Relaxed structures: amorphous SiO2/HfO2 with an oxide layer of 75% Y and 25% Sn

Each slab has the added oxide between SiO2 below and HfO2 above. Learned potentials melted, quenched and relaxed it. DFT then relaxed only its middle, for up to 12 steps.

A slab (Hf24O109Si24Sn2Y6), relaxed in r2SCAN:
165
Lattice="10.5 0 0 0 10.5 0 0 0 29" pbc="T T F"
O 9.453 3.037 5.24
O 6.88 1.986 5.25
O 0.9 5.006 5.344
O 8.8 5.603 5.465
O 7.811 8.13 5.485
O 8.746 0.333 5.623
O 3.539 5.602 5.641
O 6.226 5.941 5.744
Si 8.409 1.913 5.826
O 4.389 0.881 5.903
O 4.967 3.49 5.949
Si 9.922 4.499 5.86
O 1.839 7.519 5.854
Si 2.026 5.938 6.107
Si 7.684 6.596 6.087
Si 5.539 1.998 6.173
O 10.185 8.838 6.173
Si 8.664 9.329 6.234
O 2.057 10.131 6.155
Si 4.941 5.082 6.26
Si 1.22 8.806 6.597
Si 3.386 0.126 6.944
O 8.416 2.32 7.397
O 10.035 4.465 7.489
O 3.985 9.291 7.63
O 5.978 1.661 7.719
O 1.813 5.718 7.708
O 7.998 6.759 7.701
O 8.048 9.364 7.754
O 4.933 5.23 7.863
O 3.024 1.074 8.188
O 1.264 8.725 8.218
O 1.68 3.224 8.286
Si 0.859 4.606 8.403
O 5.887 7.891 8.412
Si 7.259 2.281 8.512
Si 7.469 8.053 8.553
Si 4.512 8.521 8.931
O 6.775 3.765 8.95
Si 2.795 2.365 9.07
O 4.176 3.147 9.229
Si 5.26 4.332 9.153
O 3.279 7.662 9.527
Si 1.824 8.398 9.693
O 7.786 1.64 9.919
O 0.449 4.899 9.927
O 7.968 8.228 10.045
O 4.969 9.674 9.989
O 2.333 1.881 10.545
O 2.021 9.799 10.499
O 5.209 4.988 10.625
O 0.777 7.585 10.578
Si 7.997 2.52 11.34
O 8.879 3.893 11.259
Y 8.47 9.847 11.318
Si 2.452 0.52 11.426
Si 10.256 4.779 11.382
Si 5.134 9.643 11.598
O 6.52 2.963 11.874
O 3.991 0.295 12.05
O 8.93 1.475 12.131
Si 5.412 4.196 12.055
O 9.756 6.18 12.051
Si 0.251 7.528 12.149
O 4.724 8.147 12.054
O 6.553 10.086 12.151
O 0.763 4.136 12.474
O 9.904 8.842 12.527
O 1.663 0.79 12.789
O 4.046 3.743 12.765
O 6.185 5.299 12.968
O 1.472 7.24 13.143
Y 0.13 2.24 13.466
Sn 5.542 7.17 13.534
Y 3.757 1.767 13.932
O 7.524 7.246 13.925
Y 2.223 5.347 14.006
Y 8.057 5.069 14.249
O 3.974 6.673 14.639
O 8.955 3.106 14.659
O 5.656 8.792 14.805
O 2.083 3.047 14.883
O 8.166 0.244 15.015
O 5.559 2.148 14.98
Hf 7.778 8.875 15.192
O 0.205 1.015 15.329
O 0.475 5.71 15.259
Y 1.25 9.478 15.446
O 2.84 0.511 15.494
O 9.812 8.176 15.575
O 6.457 4.599 15.769
Si 10.055 6.65 16.147
Hf 8.847 1.714 16.15
Si 5.932 3.091 16.179
O 8.591 5.918 16.285
Hf 4.47 8.187 16.331
Hf 1.709 1.911 16.532
O 2.451 7.869 16.702
O 7.266 8.763 17.014
O 7.287 2.737 17.092
O 10.354 2.696 17.212
O 5.365 6.712 17.233
O 4.747 3.28 17.276
O 4.778 9.85 17.361
O 1.2 10.434 17.495
Hf 7.342 4.964 17.721
O 0.106 6.836 17.684
O 8.939 0.479 17.989
O 2.113 3.316 18.134
Hf 2.113 7.048 18.596
Sn 7.411 9.803 18.652
O 9.019 4.605 18.769
O 7.508 6.63 18.811
Hf 0.248 3.438 19.015
O 3.466 5.58 19.024
Hf 3.994 3.506 19.054
Hf 0.021 10.225 19.052
Hf 5.255 6.773 19.189
O 3.646 8.204 19.163
Hf 4.432 10.297 19.224
Hf 9.429 6.718 19.349
O 6.259 0.78 19.377
O 3.62 1.558 19.369
O 5.915 4.758 19.414
O 8.987 8.746 19.356
O 0.618 1.537 19.725
O 0.845 5.325 19.672
O 0.958 8.382 19.665
O 6.086 8.632 19.723
O 4.874 3.257 21.32
O 10.124 3.252 21.312
O 4.874 6.757 21.319
O 10.122 6.755 21.312
O 4.876 10.259 21.32
O 10.125 10.257 21.316
O 2.154 3.258 21.507
O 7.403 3.259 21.513
O 2.154 6.756 21.512
O 7.404 6.76 21.519
O 2.155 10.256 21.511
O 7.405 10.261 21.514
Hf 1.04 1.506 21.793
Hf 6.289 1.51 21.803
Hf 1.042 5.005 21.794
Hf 6.292 5.009 21.804
Hf 1.042 8.507 21.795
Hf 6.292 8.511 21.802
Hf 3.625 3.256 22.903
Hf 8.879 3.257 22.901
Hf 3.628 6.756 22.904
Hf 8.882 6.757 22.903
Hf 3.627 10.256 22.902
Hf 8.879 10.259 22.902
O 2.482 1.509 23.319
O 4.925 1.507 23.279
O 7.734 1.51 23.327
O 10.177 1.508 23.272
O 2.482 5.006 23.324
O 4.926 5.008 23.278
O 7.736 5.008 23.33
O 10.177 5.005 23.269
O 2.483 8.508 23.325
O 4.926 8.506 23.275
O 7.735 8.513 23.329
O 10.178 8.502 23.271

A slab (Hf24O109Si24Sn2Y6), relaxed in r2SCAN:
165
Lattice="10.5 0 0 0 10.5 0 0 0 30" pbc="T T F"
O 8.882 0.385 5.375
O 0.942 1.291 5.469
O 3.593 0.827 5.602
O 0.524 9.231 5.598
O 6.196 0.616 5.688
O 0.556 6.672 5.83
Si 10.387 0.167 5.955
O 2.601 3.229 6.111
Si 7.65 1.052 6.221
Si 2.325 1.642 6.211
O 7.774 2.646 6.168
O 9.667 4.363 6.326
O 2.803 8.039 6.334
O 5.389 7.23 6.517
Si 1.197 8.036 6.45
Si 4.857 0.524 6.586
O 7.023 5.058 6.591
Si 8.195 3.984 6.947
O 4.294 5.002 6.922
Si 0.125 5.529 6.896
Si 5.708 5.776 7.179
Si 4.173 8.086 7.195
Si 2.924 4.26 7.326
O 4.696 9.592 7.287
O 10.269 0.291 7.565
O 1.544 5.079 7.556
O 7.701 0.554 7.773
O 2.305 1.253 7.814
O 4.858 1.587 7.844
O 9.619 6.216 7.99
O 0.794 8.129 8.048
O 8.339 3.732 8.544
O 8.791 8.791 8.47
Si 8.999 10.402 8.476
Si 3.509 1.893 8.721
O 3.242 3.494 8.731
O 3.883 7.493 8.689
Si 9.894 7.629 8.726
O 5.988 5.991 8.767
O 9.194 0.408 10.002
Si 7.726 3.386 10.04
O 3.409 1.31 10.232
O 6.766 2.13 10.192
O 10.355 7.304 10.239
Si 6.43 6.198 10.278
Si 3.889 7.734 10.335
O 7.557 7.389 10.451
O 9.172 3.199 10.807
O 7.116 4.787 10.756
O 4.203 9.235 10.756
O 2.46 7.073 10.852
O 0.699 4.978 11.001
O 5.068 6.726 11.004
O 1.071 10.424 10.952
O 1.269 2.508 11.157
Si 0.966 6.589 11.184
Y 5.52 0.594 11.344
Si 2.103 1.135 11.252
Si 9.983 10.463 11.348
Si 0.089 3.568 11.432
Si 7.897 8.314 11.761
O 9.358 9.051 11.809
O 6.793 9.449 12.054
O 9.881 0.968 12.622
O 2.817 0.983 12.686
O 5.67 2.261 12.704
O 0.527 6.752 12.742
O 7.755 7.291 13.013
O 10.137 3.514 13.073
O 2.09 9.04 13.377
Si 9.607 2.082 13.772
Y 8.687 5.455 13.809
O 4.609 9.978 13.783
Si 3.044 10.261 13.781
Si 6.42 2.652 14.023
Y 5.907 8.255 13.97
O 7.993 1.924 14.082
O 6.706 4.189 14.445
O 4.342 6.883 14.412
Sn 0.893 7.878 14.36
O 9.946 6.729 15.07
O 2.519 0.394 15.226
O 10.418 1.791 15.153
O 5.694 1.873 15.276
O 10.344 9.364 15.339
O 7.35 9.275 15.416
O 9.049 4.104 15.456
O 2.458 4.165 15.53
O 7.516 6.453 15.646
Hf 3.481 5.888 15.785
Y 3.594 2.281 15.897
O 1.975 7.319 15.994
Y 7.563 0.809 16.124
Hf 8.699 7.973 16.151
Hf 0.782 0.273 16.465
Y 0.342 3.785 16.557
Hf 7.349 4.654 16.59
O 5.195 5.333 16.732
O 7.329 2.691 17.166
O 1.738 1.997 17.26
O 9.506 0.608 17.559
O 10.151 7.886 17.622
O 9.07 4.877 17.81
O 4.238 2.627 17.935
O 2.963 6.036 17.857
O 1.802 9.602 17.885
O 6.197 0.457 17.975
O 7.68 8.146 17.985
Hf 1.601 7.492 18.143
Hf 6.157 2.497 18.737
O 6.417 4.481 18.715
Hf 4.801 5.696 18.723
O 0.838 3.852 18.89
O 5.021 7.703 18.884
Sn 6.202 9.228 18.857
Hf 2.518 2.657 19.166
Hf 9.157 7.921 19.452
Hf 9.464 0.79 19.6
Hf 9.742 4.852 19.623
O 0.285 6.536 19.56
O 3.468 0.858 19.797
O 3.677 4.31 19.797
O 0.886 1.345 19.865
O 7.96 2.279 19.886
O 2.63 8.061 19.889
O 10.449 9.477 19.867
O 7.891 9.704 19.936
Hf 1.933 9.992 19.916
O 8.147 6.221 20.073
O 5.464 9.61 20.845
O 5.54 2.565 20.896
O 5.429 6.087 20.927
O 8.975 4.244 21.517
Hf 4.192 7.781 21.484
O 8.932 0.806 21.627
O 8.915 7.986 21.61
Hf 4.45 0.888 21.668
O 3.093 2.606 21.693
Hf 4.441 4.364 21.699
O 3.051 9.689 21.721
O 3.095 6.079 21.756
Hf 7.4 2.607 21.956
Hf 7.399 6.11 21.955
Hf 7.4 9.608 21.959
O 6.51 0.858 22.581
O 0.485 2.598 22.612
O 6.511 4.358 22.573
O 0.484 6.104 22.615
O 6.509 7.858 22.582
O 0.484 9.602 22.623
Hf 9.922 0.856 23.328
Hf 9.924 4.356 23.315
Hf 9.922 7.856 23.324
O 3.562 0.854 23.501
Hf 2.236 2.603 23.548
O 3.564 4.358 23.5
O 3.566 7.856 23.512
Hf 2.237 6.105 23.55
Hf 2.237 9.602 23.554
O 8.708 2.606 23.675
O 8.706 6.1 23.671
O 8.705 9.602 23.681
O 1.196 0.856 24.397
O 1.197 4.351 24.388
O 1.196 7.851 24.395

A slab (Hf24O109Si24Sn2Y6), relaxed in r2SCAN:
165
Lattice="10.5 0 0 0 10.5 0 0 0 29" pbc="T T F"
O 8.595 2.858 5.127
O 0.786 3.398 5.303
O 10.207 0.818 5.391
O 5.875 2.416 5.448
O 2.65 5.409 5.465
O 3.262 2.797 5.601
Si 10.053 2.413 5.729
O 3.583 8.041 5.675
O 1.741 9.798 5.667
O 4.184 0.282 5.887
Si 7.246 3.088 6.028
Si 2.167 3.931 6.006
Si 4.482 1.883 6.132
O 9.866 8.601 6.085
O 5.073 6.066 6.239
Si 0.245 10.005 6.201
O 7.181 4.684 6.31
Si 3.532 6.531 6.279
O 7.477 7.368 6.277
Si 3.209 9.513 6.262
Si 6.567 6.095 6.813
Si 8.673 8.107 7.109
O 10.048 2.59 7.339
O 7.49 2.323 7.437
O 2.063 4.099 7.641
O 4.572 2.184 7.721
O 2.935 6.519 7.799
O 0.291 10.341 7.791
O 3.147 9.309 7.865
O 8.343 9.506 7.904
Si 8.811 2.454 8.359
O 6.499 6.269 8.434
O 8.938 7.068 8.378
Si 2.335 5.307 8.711
Si 9.527 10.202 8.801
O 8.997 3.783 9.225
O 8.906 1.129 9.285
Si 4.436 1.754 9.32
O 1.124 6.189 9.436
Si 7.693 6.733 9.411
Si 3.15 9.573 9.456
O 4.433 0.12 9.607
O 2.942 2.304 9.697
O 1.875 10.427 9.96
O 3.247 5.4 10.09
O 9.785 9.429 10.201
O 5.612 2.404 10.285
O 3.034 8.133 10.255
O 7.51 8.058 10.341
O 7.817 5.588 10.533
Si 2.277 6.703 10.547
Si 1.935 1.414 10.641
Si 8.788 4.33 10.712
O 0.447 1.905 10.944
Si 8.796 8.594 11.198
O 8.005 3.096 11.474
O 10.073 4.795 11.548
Si 6.333 2.746 11.729
O 9.616 7.407 11.875
O 2.807 1.251 11.996
O 1.583 6.578 11.994
Y 9.386 1.272 12.263
O 8.203 9.682 12.255
O 5.713 4.061 12.438
Si 0.043 6.153 12.379
O 6.572 1.49 12.719
O 4.6 9.433 13.015
Hf 6.499 9.165 13.415
Si 2.323 1.645 13.479
O 0.761 1.113 13.607
O 6.617 7.225 13.607
O 2.457 3.171 13.85
Sn 6.059 5.349 13.941
O 10.342 5.834 13.914
O 2.092 8.932 14.074
Si 3.573 9.648 14.263
O 8.98 2.047 14.425
O 3.295 0.752 14.473
O 7.543 4.318 14.704
O 4.342 5.607 14.831
O 9.961 9.503 14.792
Y 6.808 1.971 14.924
O 6.741 10.172 15.043
Y 9.721 4.316 15.239
Si 0.928 8.944 15.238
Sn 10.314 0.95 15.458
O 4.237 8.949 15.555
Y 3.168 3.731 15.77
O 5.257 2.996 15.968
O 0.624 2.698 16.068
O 1.146 7.615 16.104
Y 3.298 6.956 16.227
O 1.28 10.223 16.288
O 1.625 5.191 16.457
O 7.197 1.488 17.235
Y 6.029 9.723 17.158
O 9.742 0.952 17.524
O 9.664 4.631 17.532
O 4.336 5.13 17.556
O 7.305 7.725 17.551
O 4.7 0.952 17.797
O 6.942 4.569 17.818
O 4.736 7.912 17.766
Hf 5.777 2.76 17.912
O 2.806 2.961 17.925
Hf 0.55 6.27 17.883
O 10.088 8.17 18.012
Hf 0.719 2.97 18.109
Hf 6.023 6.306 18.214
Hf 0.553 9.981 18.27
O 2.347 6.828 18.559
O 2.405 9.59 18.761
O 1.36 1.271 19.019
O 7.364 9.873 19.029
Hf 8.343 1.12 19.148
O 1.297 4.621 19.115
Hf 3.374 1.035 19.248
Hf 3.264 4.651 19.21
Hf 8.461 8.085 19.245
Hf 8.419 4.545 19.295
Hf 3.615 8.166 19.403
O 7.219 2.753 19.503
O 4.474 2.913 19.733
O 9.756 2.858 19.652
O 7.313 6.335 19.715
O 9.805 6.281 19.687
O 4.601 6.288 19.834
O 9.767 9.94 19.826
O 4.591 9.892 19.877
O 3.352 1.099 21.443
O 8.602 1.105 21.437
O 3.348 4.603 21.44
O 8.597 4.605 21.438
O 3.35 8.103 21.443
O 8.6 8.096 21.44
O 0.627 1.098 21.639
O 5.879 1.099 21.629
O 0.625 4.599 21.643
O 5.875 4.599 21.631
O 0.627 8.093 21.641
O 5.877 8.1 21.631
Hf 4.761 2.848 21.921
Hf 10.013 2.848 21.924
Hf 4.761 6.349 21.92
Hf 10.011 6.346 21.93
Hf 4.761 9.85 21.925
Hf 10.014 9.846 21.924
Hf 2.099 1.097 23.028
Hf 7.349 1.099 23.02
Hf 2.099 4.597 23.029
Hf 7.346 4.598 23.022
Hf 2.099 8.095 23.03
Hf 7.346 8.098 23.022
O 3.392 2.848 23.394
O 6.198 2.849 23.448
O 8.64 2.851 23.393
O 3.395 6.349 23.397
O 6.199 6.349 23.446
O 8.64 6.348 23.402
O 6.2 9.849 23.448
O 3.392 9.851 23.4
O 8.64 9.852 23.39
O 0.95 2.847 23.455
O 0.952 6.346 23.461
O 0.95 9.845 23.453

A slab (Hf24O109Si24Sn2Y6), relaxed in r2SCAN:
165
Lattice="10.5 0 0 0 10.5 0 0 0 29" pbc="T T F"
O 2.804 2.815 5.131
O 8.186 3.61 5.113
O 4.209 0.537 5.342
O 5.684 2.677 5.279
O 9.304 6.249 5.369
O 7.726 0.898 5.496
O 0.268 4.088 5.452
O 0.856 7.983 5.554
Si 4.201 2.12 5.704
Si 7.235 2.443 5.787
Si 9.264 4.665 5.786
O 8.827 8.846 5.795
O 6.186 9.282 5.775
O 3.549 8.567 5.862
Si 1.425 3.113 6.023
Si 9.853 7.605 6.105
Si 4.667 9.713 6.163
Si 7.643 9.903 6.188
O 0.707 1.694 6.417
Si 2.077 8.446 6.537
O 1.689 9.894 7.142
O 4.124 2.274 7.31
O 8.797 4.752 7.34
O 7.365 2.613 7.409
O 1.978 3.761 7.408
Si 0.971 0.713 7.7
O 10.065 7.369 7.732
O 2.145 7.383 7.77
O 4.688 10.034 7.751
O 7.71 10.076 7.799
Si 2.926 2.761 8.277
Si 7.881 3.848 8.327
O 10.11 0.345 8.462
O 1.993 1.491 8.707
Si 0.854 7.152 8.735
Si 8.519 0.23 9.066
Si 5.666 10.162 9.121
O 6.808 4.69 9.16
O 8.883 3.012 9.34
O 6.212 8.64 9.441
O 1.214 5.737 9.469
O 6.947 0.728 9.567
O 3.062 3.667 9.623
O 0.471 8.184 9.96
O 4.582 0.052 10.276
Si 1.858 4.526 10.355
O 9.039 10.114 10.462
O 0.558 3.604 10.747
Si 7.085 5.115 10.721
O 8.443 7.727 10.68
Si 9.463 3.577 10.761
Si 6.846 7.992 10.785
O 8.726 5.036 10.916
Si 9.734 8.696 10.915
O 6.306 6.477 10.995
O 6.526 3.996 11.735
O 2.53 5.007 11.733
O 8.822 2.626 11.931
O 6.417 8.913 12.049
Sn 5.214 10.477 12.121
O 6.305 1.581 12.522
Si 7.323 2.832 12.533
O 10.116 8.844 12.458
O 3.565 0.846 12.84
Si 3.055 4.897 13.256
O 4.052 6.169 13.463
O 1.226 2.156 13.649
Si 2.295 0.997 13.835
O 3.804 3.582 13.79
O 7.373 3.136 14.121
O 1.574 10.097 14.248
O 5.565 10.29 14.206
O 1.792 5.111 14.294
Y 9.872 9.435 14.434
Y 5.173 2.159 14.547
O 5.772 7.542 14.795
Si 4.313 6.747 14.945
O 9.398 7.246 14.879
Si 6.015 9.121 15.215
O 3.058 1.372 15.351
O 3.046 7.688 15.357
Y 1.428 3.237 15.491
Y 0.952 6.701 15.559
O 7.614 9.079 15.587
Y 8.312 3.373 16.066
O 4.516 5.591 16.062
Sn 7.938 7.071 16.206
Y 2.692 9.775 16.187
O 10.191 2.038 16.301
O 10.411 4.922 16.319
O 0.539 8.825 16.284
O 7.23 5.244 16.549
O 5.006 9.278 16.461
O 6.251 2.344 16.554
O 6.612 7.369 17.839
O 1.448 3.497 17.948
Hf 5.292 5.507 17.893
O 9.188 7.156 17.923
O 1.368 0.092 17.986
O 1.27 6.87 17.968
O 3.942 0.17 18.123
O 9.339 0.004 18.181
Hf 5.348 1.737 18.25
O 9.2 3.517 18.217
O 4.369 3.623 18.15
O 4.104 7.149 18.235
O 6.538 0.044 18.262
Hf 0.071 1.741 18.308
Hf 0.132 8.827 18.296
Hf 0.152 5.151 18.351
Hf 5.333 8.909 18.498
O 6.831 5.264 19.385
O 6.804 2.094 19.585
Hf 2.847 3.557 19.601
Hf 2.681 6.963 19.646
Hf 7.94 7.104 19.607
Hf 2.656 0.128 19.686
Hf 7.988 0.059 19.652
O 1.591 8.771 19.715
O 1.558 1.853 19.828
Hf 7.986 3.662 19.77
O 1.58 5.207 19.848
O 6.82 8.756 19.964
O 4.104 1.822 20.09
O 9.322 1.782 20.1
O 4.092 5.339 20.064
O 9.35 5.405 20.062
O 9.346 8.746 20.05
O 4.081 8.921 20.129
O 2.954 0.085 21.762
O 8.205 0.078 21.763
O 2.95 3.573 21.759
O 8.201 3.581 21.762
O 2.956 7.079 21.758
O 8.204 7.078 21.763
O 0.231 0.078 21.96
O 5.483 0.079 21.953
O 0.229 3.579 21.958
O 5.479 3.576 21.956
O 0.232 7.077 21.952
O 5.482 7.079 21.959
Hf 4.364 1.827 22.246
Hf 9.617 1.828 22.246
Hf 4.368 5.327 22.242
Hf 9.615 5.328 22.247
Hf 4.369 8.829 22.244
Hf 9.617 8.827 22.247
Hf 1.703 0.078 23.348
Hf 6.952 0.078 23.346
Hf 1.702 3.577 23.345
Hf 6.95 3.577 23.346
Hf 1.703 7.076 23.341
Hf 6.954 7.077 23.349
O 2.996 1.829 23.722
O 8.244 1.83 23.717
O 2.997 5.327 23.712
O 8.247 5.329 23.721
O 2.997 8.829 23.714
O 8.247 8.828 23.719
O 0.554 1.828 23.774
O 5.803 1.827 23.772
O 0.556 5.33 23.771
O 5.805 5.327 23.771
O 0.556 8.825 23.772
O 5.806 8.831 23.774

A slab (Hf24O109Si24Sn2Y6), relaxed in r2SCAN:
165
Lattice="10.5 0 0 0 10.5 0 0 0 29" pbc="T T F"
O 7.322 1.73 5.162
O 6.641 9.567 5.241
O 9.236 10.458 5.27
O 7.495 7.1 5.427
O 0.609 8.67 5.386
O 7.77 4.581 5.479
O 1.306 0.767 5.63
Si 7.697 0.242 5.714
O 10.034 6.24 5.693
O 4.83 7.526 5.829
O 2.22 6.694 5.887
Si 0.179 10.134 5.925
Si 6.352 8.117 5.973
O 3.028 2.708 6.1
Si 7.357 3.101 6.068
Si 8.454 5.959 6.07
O 4.219 4.967 6.19
Si 0.727 7.261 6.187
Si 3.73 6.478 6.454
O 5.844 3.1 6.685
Si 1.938 1.7 6.802
Si 4.263 3.494 6.856
O 8.655 2.882 6.997
O 7.672 0.173 7.348
O 0.671 2.4 7.603
O 6.643 8.289 7.556
O 0.143 10.117 7.555
O 8.443 6.073 7.703
O 0.541 7.594 7.788
O 2.887 0.908 7.889
O 3.634 6.554 8.051
Si 9.725 2.888 8.184
O 3.903 3.24 8.449
Si 7.491 9.409 8.357
Si 0.024 8.908 8.636
O 10.012 4.357 8.819
O 8.936 8.899 8.965
Si 3.741 1.756 9.057
Si 8.726 5.367 9.12
O 5.237 1.163 9.278
O 9.222 1.82 9.28
O 7.353 4.463 9.596
Si 3.719 6.618 9.668
O 6.599 9.532 9.677
O 1.129 9.253 9.776
O 5.047 5.756 9.997
O 3.929 8.135 10.318
Si 6.115 0.373 10.403
O 9.08 6.262 10.364
O 3.126 2.079 10.55
O 2.476 5.981 10.503
Si 6.085 4.693 10.598
Si 9.05 1.558 10.872
O 7.485 0.986 11.014
O 5.37 3.323 11.151
O 10.372 0.571 11.251
Si 0.824 9.76 11.3
O 4.978 10.363 11.457
Si 3.941 9.111 11.614
O 9.127 2.886 11.704
Si 3.896 2.865 11.786
O 6.675 5.492 11.929
Si 2.159 5.45 12.03
O 2.402 9.762 12.036
Y 9.226 4.944 12.093
O 10.417 8.58 12.05
O 0.811 4.598 12.226
O 3.397 4.357 12.39
Sn 6.272 7.181 12.868
O 4.516 8.38 13.019
O 3.75 1.974 13.124
O 2.162 6.704 13.084
O 8.273 7.471 13.104
Si 9.36 8.709 13.262
O 8.638 10.096 13.567
O 8.328 4.264 14.003
Y 2.597 0.142 14.254
O 0.579 0.624 14.648
O 6.458 6.16 14.581
O 10.169 8.362 14.662
Y 3.773 3.503 14.89
O 5.854 3.536 14.917
Si 7.008 4.588 14.857
Sn 1.538 6.894 15.023
O 10.389 5.749 15.072
O 2.422 8.67 15.327
Hf 9.409 10.49 15.417
O 2.693 5.301 15.603
Y 8.547 6.993 15.577
O 2.943 1.712 15.731
Y 9.95 3.698 15.664
O 8.667 1.821 15.916
O 7.973 9.002 16.101
O 7.833 4.891 16.255
O 1.334 6.905 17.29
O 1.368 3.469 17.401
O 3.984 3.614 17.539
O 4.062 0.068 17.622
O 1.449 0.162 17.566
Y 2.686 8.763 17.598
O 9.383 10.459 17.64
Hf 2.718 1.712 17.735
Hf 2.654 5.296 17.724
O 3.975 6.887 17.67
O 9.2 6.992 17.743
O 9.338 3.625 17.785
O 6.794 6.982 17.759
Hf 8.179 1.788 17.9
Hf 7.886 8.841 18.126
O 6.859 0.326 18.235
O 6.818 3.226 18.285
Hf 7.838 5.227 18.295
Hf 0.237 0.017 19.204
Hf 0.253 3.517 19.241
Hf 5.104 3.653 19.237
Hf 0.129 7.026 19.167
Hf 5.258 7.029 19.192
Hf 5.157 10.384 19.248
O 1.26 5.295 19.301
O 1.206 8.722 19.296
O 1.37 1.818 19.45
O 6.387 8.739 19.477
O 4.197 1.797 19.602
O 9.255 1.754 19.637
O 3.853 5.241 19.648
O 6.349 5.299 19.601
O 9.239 5.284 19.745
O 3.927 8.76 19.66
O 9.215 8.801 19.689
O 5.117 0.024 21.348
O 5.115 3.526 21.348
O 5.116 7.023 21.346
O 10.368 0.023 21.358
O 10.367 3.522 21.355
O 10.369 7.027 21.354
O 2.59 0.027 21.54
O 7.842 0.024 21.548
O 2.586 3.524 21.54
O 7.841 3.526 21.547
O 2.59 7.025 21.547
O 7.839 7.028 21.542
Hf 3.706 1.776 21.827
Hf 8.958 1.776 21.839
Hf 3.703 5.274 21.829
Hf 8.954 5.278 21.833
Hf 3.706 8.777 21.827
Hf 8.958 8.775 21.838
Hf 1.124 0.024 22.939
Hf 6.37 0.023 22.934
Hf 1.12 3.523 22.937
Hf 6.367 3.524 22.934
Hf 1.12 7.024 22.938
Hf 6.367 7.024 22.933
O 5.074 1.777 23.301
O 10.325 1.776 23.315
O 5.069 5.275 23.305
O 10.322 5.279 23.306
O 5.074 8.776 23.302
O 10.328 8.774 23.313
O 2.269 1.775 23.356
O 7.514 1.774 23.36
O 2.264 5.271 23.358
O 7.512 5.277 23.357
O 2.27 8.778 23.357
O 7.516 8.773 23.361

A slab (Hf24O109Si24Sn2Y6), relaxed in r2SCAN:
165
Lattice="10.5 0 0 0 10.5 0 0 0 29" pbc="T T F"
O 2.17 0.05 5.211
O 4.675 0.869 5.236
O 9.89 1.242 5.17
O 7.197 1.579 5.413
O 4.207 8.718 5.573
O 5.341 3.475 5.691
Si 3.661 10.243 5.841
Si 0.76 0.581 5.864
Si 5.706 1.906 5.956
O 4.379 6.017 5.95
O 2.787 3.875 6.053
Si 8.631 1.666 6.163
Si 4.265 4.461 6.405
Si 4.683 7.5 6.563
O 0.191 9.733 6.57
O 0.354 4.46 6.721
O 1.183 1.843 6.789
O 8.65 3.185 6.753
O 6.298 7.531 6.825
Si 1.56 3.396 7
O 8.454 5.859 7.127
O 8.646 0.603 7.406
Si 9.352 4.511 7.356
O 3.704 10.429 7.466
O 5.608 1.663 7.573
Si 7.62 7.162 7.712
O 8.622 8.437 7.709
Si 9.533 9.768 7.713
O 3.813 7.754 7.919
O 4.452 4.374 8.03
Si 4.726 0.668 8.496
O 2.054 3.38 8.545
O 9.582 4.357 8.953
O 10.152 10.137 9.131
O 7.455 6.817 9.254
O 5.697 10.158 9.274
O 3.687 1.395 9.448
Si 3.192 7.633 9.42
Si 4.331 4.989 9.596
O 3.067 6.043 9.617
O 1.744 8.348 9.762
Si 2.733 2.629 9.854
O 10.316 2.105 10.199
Si 9.479 3.511 10.328
Si 9.812 0.563 10.43
O 3.76 3.729 10.444
O 4.329 8.236 10.397
O 5.5 5.499 10.543
O 9.65 7.892 10.536
Si 8.078 7.482 10.579
Si 5.557 9.259 10.62
O 8.235 0.631 10.79
O 8.014 3.137 10.885
Si 0.589 8.62 10.91
O 7.018 8.622 10.961
O 2.289 2.076 11.354
O 0.248 10.157 11.42
O 5.838 2.157 11.484
O 10.023 4.514 11.493
Si 7.413 1.802 11.671
O 7.978 6.332 11.722
O 5.182 10.146 11.892
Sn 4.069 2.141 12.322
O 1.193 7.978 12.269
Si 9.045 5.339 12.492
Y 5.9 5.566 12.703
O 2.113 5.68 13.05
O 7.759 1.421 13.186
O 5.32 7.525 13.339
O 4.341 3.887 13.386
O 7.969 4.561 13.385
O 10.011 6.272 13.361
Si 1.02 6.824 13.367
O 3.988 0.838 13.811
Hf 5.117 9.395 13.755
O 1.991 2.666 14.329
Sn 2.815 4.584 14.483
O 1.288 7.37 14.872
O 9.677 2.562 15.075
Y 8.082 0.721 15.172
O 6.346 9.9 15.185
Si 0.704 2.934 15.334
O 6.11 5.398 15.258
O 3.815 9.188 15.311
Y 8.025 4.202 15.546
O 0.986 4.524 15.648
Y 2.91 0.756 15.663
O 8.81 9.056 15.681
O 6.734 2.436 15.851
O 3.51 5.894 15.857
O 9.026 6.199 15.952
Hf 2.676 7.839 16.144
Si 8.532 7.669 16.381
O 1.252 2.018 16.588
O 1.635 9.649 16.573
Hf 5.402 5.731 16.956
O 7.05 7.449 17.124
Y 5.876 9.412 17.317
O 4.343 0.8 17.506
Y 0.181 5.751 17.491
O 7.197 0.648 17.563
O 4.372 3.896 17.589
O 6.854 4.372 17.641
O 4.356 7.64 17.6
Hf 5.992 2.415 17.662
O 9.433 3.901 17.722
O 9.512 7.793 17.79
O 9.943 0.614 17.997
O 1.712 7.372 17.996
Hf 0.419 9.335 18.142
Hf 0.382 2.547 18.367
O 1.492 4.339 18.547
Hf 8.308 0.567 19.293
O 2.06 2.026 19.322
O 7.21 2.409 19.329
Hf 3.271 3.929 19.292
Hf 8.132 4.286 19.345
Hf 3.268 7.732 19.344
O 7.194 9.291 19.272
O 2.02 9.551 19.332
Hf 3.432 0.585 19.387
Hf 8.174 7.554 19.447
O 7.027 5.973 19.61
O 3.963 5.833 19.722
O 9.623 5.844 19.706
O 4.544 2.309 19.816
O 4.5 9.319 19.786
O 9.653 2.338 19.908
O 9.704 9.313 19.869
O 3.248 0.591 21.478
O 8.499 0.588 21.471
O 3.258 4.084 21.477
O 8.509 4.077 21.473
O 3.25 7.593 21.481
O 8.502 7.587 21.474
O 0.527 0.588 21.672
O 5.776 0.586 21.674
O 0.536 4.085 21.665
O 5.785 4.086 21.665
O 0.529 7.587 21.672
O 5.777 7.588 21.675
Hf 4.664 2.337 21.96
Hf 9.914 2.337 21.957
Hf 4.668 5.835 21.962
Hf 9.92 5.833 21.956
Hf 4.662 9.339 21.966
Hf 9.914 9.338 21.958
Hf 1.997 0.588 23.062
Hf 7.249 0.586 23.058
Hf 2.001 4.085 23.059
Hf 7.253 4.082 23.056
Hf 1.999 7.587 23.063
Hf 7.252 7.585 23.059
O 3.292 2.338 23.435
O 8.543 2.332 23.431
O 3.296 5.836 23.43
O 8.547 5.832 23.424
O 3.291 9.343 23.438
O 8.543 9.337 23.429
O 0.85 2.341 23.487
O 6.102 2.339 23.486
O 0.856 5.835 23.485
O 6.108 5.833 23.486
O 0.85 9.338 23.485
O 6.103 9.336 23.488
